Relaxed structures: Immm LiC(011) on Fm-3m CaS(100)

5 cells of LiC(011) on 4 of CaS(100), with [11-1] along [011]; the film is strained by +0.4% and +0.1% in the plane and +0.6% along its normal. The learned potential PET-MAD placed the film on the substrate, for up to three pairs of terminations. DFT then relaxed up to 6 Å on each side of the interface, with the rest of the substrate held and the rest of the film rigid, and the same atoms of each slab alone.

The interface (60 C, 28 Ca, 60 Li and 28 S atoms), relaxed in r2SCAN+rVV10:
176
Lattice="4.0193 0 0 0 16.0772 0 0 0 53.76" pbc="T T F"
S 2.013 2.008 7.36
Ca 0.003 4.017 7.442
S 2.013 6.027 7.36
Ca 0.003 8.036 7.442
S 2.013 10.046 7.36
Ca 0.003 12.055 7.442
S 2.013 14.066 7.36
Ca 0.003 16.074 7.442
S 0.001 -0.001 10.235
Ca 2.012 2.009 10.2
S 0.001 4.019 10.235
Ca 2.012 6.028 10.2
S 0.001 8.038 10.235
Ca 2.012 10.047 10.2
S 0.001 12.057 10.235
Ca 2.012 14.067 10.2
Ca 0 0 13.058
S 2.01 2.01 13.058
Ca 0 4.019 13.058
S 2.01 6.029 13.058
Ca 0 8.039 13.058
S 2.01 10.048 13.058
Ca 0 12.058 13.058
S 2.01 14.067 13.058
S 0 0 15.9
Ca 2.01 2.01 15.9
S 0 4.019 15.9
Ca 2.01 6.029 15.9
S 0 8.039 15.9
Ca 2.01 10.048 15.9
S 0 12.058 15.9
Ca 2.01 14.067 15.9
Ca 0 0 18.742
S 2.01 2.01 18.742
Ca 0 4.019 18.742
S 2.01 6.029 18.742
Ca 0 8.039 18.742
S 2.01 10.048 18.742
Ca 0 12.058 18.742
S 2.01 14.067 18.742
Ca 2.016 14.076 21.543
Ca 2.006 1.995 21.569
S 4.006 4.021 21.611
Ca 1.992 6.028 21.623
S 0 8.045 21.601
Ca 2.028 10.061 21.569
S 0.017 12.058 21.55
S 0.001 16.072 21.558
Ca 0.097 12.108 24.344
S 2.015 14.062 24.348
S 2.019 1.922 24.384
Ca 3.966 3.913 24.444
Ca 0.027 8.116 24.407
S 2.095 10.106 24.427
Ca 3.995 16.025 24.392
S 1.905 6.07 24.539
Li 2.739 10.93 26.678
Li 1.394 14.383 26.688
Li 2.469 1.779 26.788
Li 0.762 5.288 26.832
Li 2.042 7.744 26.868
C 0.363 3.187 26.978
C 0.529 12.137 27.028
C 3.499 15.554 27.065
C 0.079 8.714 27.172
C 2.898 5.774 27.597
C 3.352 9.239 28.03
C 1.239 12.427 28.02
C 2.724 15.718 28.038
C 0.511 2.637 28.094
C 1.981 6.108 28.374
Li 0.752 0.543 28.649
Li 2.488 3.866 28.608
Li 1.338 10.16 28.606
Li 3.153 13.402 28.551
Li 0.093 7.036 28.759
Li 0.211 2.818 30.289
Li 3.253 9.309 30.283
Li 1.008 12.552 30.268
Li 2.544 15.741 30.282
Li 1.76 6.109 30.446
C 0.634 0.579 30.823
C 2.271 3.828 30.827
C 3.913 7.095 30.849
C 1.355 10.266 30.752
C 3.056 13.505 30.801
C 3.929 0.978 31.761
C 1.518 4.193 31.761
C 3.125 7.409 31.761
C 0.714 10.624 31.761
C 2.322 13.839 31.761
Li 1.991 1.998 32.201
Li 3.599 5.214 32.201
Li 1.187 8.429 32.201
Li 2.795 11.645 32.201
Li 0.383 14.86 32.201
Li 3.687 1.143 33.919
Li 1.276 4.359 33.919
Li 2.883 7.574 33.919
Li 0.472 10.79 33.919
Li 2.08 14.005 33.919
C 1.754 2.156 34.362
C 3.361 5.372 34.362
C 0.95 8.587 34.362
C 2.558 11.803 34.362
C 0.146 15.018 34.362
C 1.041 2.422 35.354
C 2.649 5.637 35.354
C 0.237 8.853 35.354
C 1.845 12.068 35.354
C 3.453 15.284 35.354
Li 1.514 0.227 35.794
Li 3.122 3.442 35.794
Li 0.71 6.658 35.794
Li 2.318 9.873 35.794
Li 3.925 13.089 35.794
Li 0.799 2.588 37.512
Li 2.407 5.803 37.512
Li 4.014 9.019 37.512
Li 1.603 12.234 37.512
Li 3.211 15.45 37.512
C 1.277 0.385 37.955
C 2.885 3.6 37.955
C 0.473 6.816 37.955
C 2.081 10.031 37.955
C 3.688 13.247 37.955
C 0.564 0.651 38.947
C 2.172 3.866 38.947
C 3.78 7.082 38.947
C 1.368 10.297 38.947
C 2.976 13.512 38.947
Li 2.645 1.671 39.387
Li 0.233 4.887 39.387
Li 1.841 8.102 39.387
Li 3.449 11.318 39.387
Li 1.037 14.533 39.387
Li 0.322 0.817 41.105
Li 1.93 4.032 41.105
Li 3.538 7.247 41.105
Li 1.126 10.463 41.105
Li 2.734 13.678 41.105
C 2.408 1.829 41.547
C 4.016 5.045 41.547
C 1.604 8.26 41.547
C 3.212 11.476 41.547
C 0.8 14.691 41.547
C 1.664 2.173 42.489
C 3.272 5.388 42.489
C 0.861 8.604 42.489
C 2.468 11.819 42.489
C 0.057 15.035 42.489
Li 3.761 3.139 42.965
Li 1.349 6.354 42.965
Li 2.957 9.57 42.965
Li 0.546 12.785 42.965
Li 2.153 16.001 42.965
Li 1.443 2.267 44.679
Li 3.051 5.482 44.679
Li 0.64 8.698 44.679
Li 2.247 11.913 44.679
Li 3.855 15.129 44.679
C 1.948 0.005 45.161
C 3.555 3.221 45.161
C 1.144 6.436 45.161
C 2.752 9.652 45.161
C 0.34 12.867 45.161
C 1.153 0.397 46.04
C 2.761 3.612 46.04
C 0.35 6.828 46.04
C 1.957 10.043 46.04
C 3.565 13.259 46.04
Li 3.302 1.329 46.414
Li 0.891 4.545 46.414
Li 2.498 7.76 46.414
Li 0.087 10.976 46.414
Li 1.694 14.191 46.414

The strained slab of Immm LiC(011) alone (60 C and 60 Li atoms), relaxed in r2SCAN+rVV10:
120
Lattice="4.0193 0 0 0 16.0772 0 0 0 33.6" pbc="T T F"
Li 3.016 1.453 7.039
Li 0.604 4.668 7.039
Li 2.212 7.884 7.039
Li 3.819 11.099 7.039
Li 1.408 14.315 7.039
C 1.157 2.382 7.428
C 2.764 5.598 7.428
C 0.352 8.813 7.428
C 1.96 12.029 7.428
C 3.568 15.244 7.428
C 0.351 2.785 8.296
C 1.958 6.001 8.296
C 3.566 9.216 8.296
C 1.154 12.431 8.296
C 2.762 15.647 8.296
Li 0.869 0.517 8.787
Li 2.477 3.732 8.786
Li 0.065 6.948 8.786
Li 1.673 10.163 8.787
Li 3.28 13.379 8.786
Li 0.145 2.882 10.487
Li 1.753 6.098 10.487
Li 3.361 9.313 10.487
Li 0.949 12.529 10.487
Li 2.557 15.744 10.487
C 0.638 0.627 10.959
C 2.246 3.843 10.959
C 3.854 7.058 10.959
C 1.442 10.274 10.959
C 3.05 13.489 10.959
C 3.922 0.981 11.906
C 1.51 4.197 11.906
C 3.118 7.412 11.906
C 0.706 10.628 11.906
C 2.314 13.843 11.906
Li 1.983 2.002 12.346
Li 3.591 5.218 12.346
Li 1.179 8.433 12.346
Li 2.787 11.648 12.346
Li 0.375 14.864 12.346
Li 3.68 1.147 14.064
Li 1.268 4.363 14.064
Li 2.876 7.578 14.064
Li 0.464 10.793 14.064
Li 2.072 14.009 14.064
C 1.746 2.16 14.507
C 3.354 5.375 14.507
C 0.942 8.591 14.507
C 2.55 11.806 14.507
C 0.138 15.022 14.507
C 1.033 2.425 15.498
C 2.641 5.641 15.498
C 0.229 8.856 15.498
C 1.837 12.072 15.498
C 3.445 15.287 15.498
Li 1.506 0.231 15.939
Li 3.114 3.446 15.939
Li 0.702 6.662 15.939
Li 2.31 9.877 15.939
Li 3.918 13.092 15.939
Li 0.791 2.591 17.657
Li 2.399 5.807 17.657
Li 4.007 9.022 17.657
Li 1.595 12.238 17.657
Li 3.203 15.453 17.657
C 1.269 0.389 18.1
C 2.877 3.604 18.1
C 0.465 6.82 18.1
C 2.073 10.035 18.1
C 3.681 13.251 18.1
C 0.556 0.654 19.091
C 2.164 3.87 19.091
C 3.772 7.085 19.091
C 1.36 10.301 19.091
C 2.968 13.516 19.091
Li 2.637 1.675 19.532
Li 0.226 4.89 19.532
Li 1.833 8.106 19.532
Li 3.441 11.321 19.532
Li 1.029 14.537 19.532
Li 0.315 0.82 21.25
Li 1.922 4.036 21.25
Li 3.53 7.251 21.25
Li 1.118 10.466 21.25
Li 2.726 13.682 21.25
C 2.4 1.833 21.692
C 4.008 5.048 21.692
C 1.596 8.264 21.692
C 3.204 11.479 21.692
C 0.792 14.695 21.692
C 1.657 2.177 22.634
C 3.264 5.392 22.634
C 0.853 8.608 22.634
C 2.461 11.823 22.634
C 0.049 15.039 22.634
Li 3.753 3.142 23.11
Li 1.342 6.358 23.11
Li 2.95 9.573 23.11
Li 0.538 12.789 23.11
Li 2.146 16.004 23.11
Li 1.436 2.271 24.824
Li 3.043 5.486 24.824
Li 0.632 8.701 24.824
Li 2.24 11.917 24.824
Li 3.847 15.132 24.824
C 1.94 0.009 25.306
C 3.548 3.224 25.306
C 1.136 6.44 25.306
C 2.744 9.655 25.306
C 0.332 12.871 25.306
C 1.146 0.401 26.185
C 2.753 3.616 26.185
C 0.342 6.832 26.185
C 1.95 10.047 26.185
C 3.557 13.262 26.185
Li 3.294 1.333 26.559
Li 0.883 4.548 26.559
Li 2.491 7.764 26.559
Li 0.079 10.979 26.559
Li 1.687 14.195 26.559
